Relaxed crystal structures

PrCd2 (P6/mmm), relaxed in r2SCAN:
{"group": "P6/mmm", "cell": {"a": 5.057, "c": 3.513}, "sites": [["Pr", "1a", 0, 0, 0], ["Cd", "2d", "1/3", "2/3", 0.5]]}

RbCd2 (Fd-3m), relaxed in r2SCAN:
{"group": "Fd-3m", "origin": 2, "cell": {"a": 9.17}, "sites": [["Rb", "8b", 0.375, 0.375, 0.375], ["Cd", "16c", 0, 0, 0]]}

CsCd2 (Cmcm), relaxed in r2SCAN:
{"group": "Cmcm", "cell": {"a": 5.036, "b": 14.093, "c": 6.024}, "sites": [["Cs", "4c", 0, 0.2777, 0.25], ["Cd", "4a", 0, 0, 0], ["Cd", "4c", 0, 0.5427, 0.25]]}

CsCd2 (P4/nmm), relaxed in r2SCAN:
{"group": "P4/nmm", "origin": 2, "cell": {"a": 5.247, "c": 8.726}, "sites": [["Cs", "2c", 0.25, 0.25, 0.3395], ["Cd", "2a", 0.75, 0.25, 0], ["Cd", "2c", 0.25, 0.25, 0.8469]]}

CsCd2 (Cmce), no spin, relaxed in r2SCAN:
{"group": "Cmce", "cell": {"a": 5.024, "b": 14.131, "c": 13.43}, "sites": [["Cs", "8f", 0, 0.1595, 0.108], ["Cd", "8f", 0, 0.0532, 0.5931], ["Cd", "8f", 0, 0.1053, 0.8069]]}

RbCd2 (Imma), relaxed in r2SCAN:
{"group": "Imma", "cell": {"a": 5.326, "b": 8.916, "c": 8.523}, "sites": [["Rb", "4e", 0, 0.25, 0.5715], ["Cd", "8h", 0, 0.0795, 0.1621]]}

RbCd2 (Imma), relaxed in LDA:
{"group": "Imma", "cell": {"a": 5.118, "b": 8.555, "c": 8.234}, "sites": [["Rb", "4e", 0, 0.25, 0.5726], ["Cd", "8h", 0, 0.0778, 0.1615]]}

CsCd2 (Pmmn), relaxed in LDA:
{"group": "Pmmn", "origin": 2, "cell": {"a": 4.817, "b": 14.106, "c": 9.277}, "sites": [["Cs", "2a", 0.25, 0.25, 0.1655], ["Cs", "4e", 0.25, 0.0509, 0.8335], ["Cd", "2a", 0.25, 0.25, 0.5716], ["Cd", "2b", 0.25, 0.75, 0.2335], ["Cd", "4e", 0.25, 0.048, 0.4451], ["Cd", "4e", 0.25, 0.6495, 0.5307]]}

KCd2 (P63/mmc), relaxed in r2SCAN:
{"group": "P6_3/mmc", "cell": {"a": 6.317, "c": 10.108}, "sites": [["K", "4f", "1/3", "2/3", 0.0596], ["Cd", "2a", 0, 0, 0], ["Cd", "6h", 0.8335, 0.667, 0.25]]}
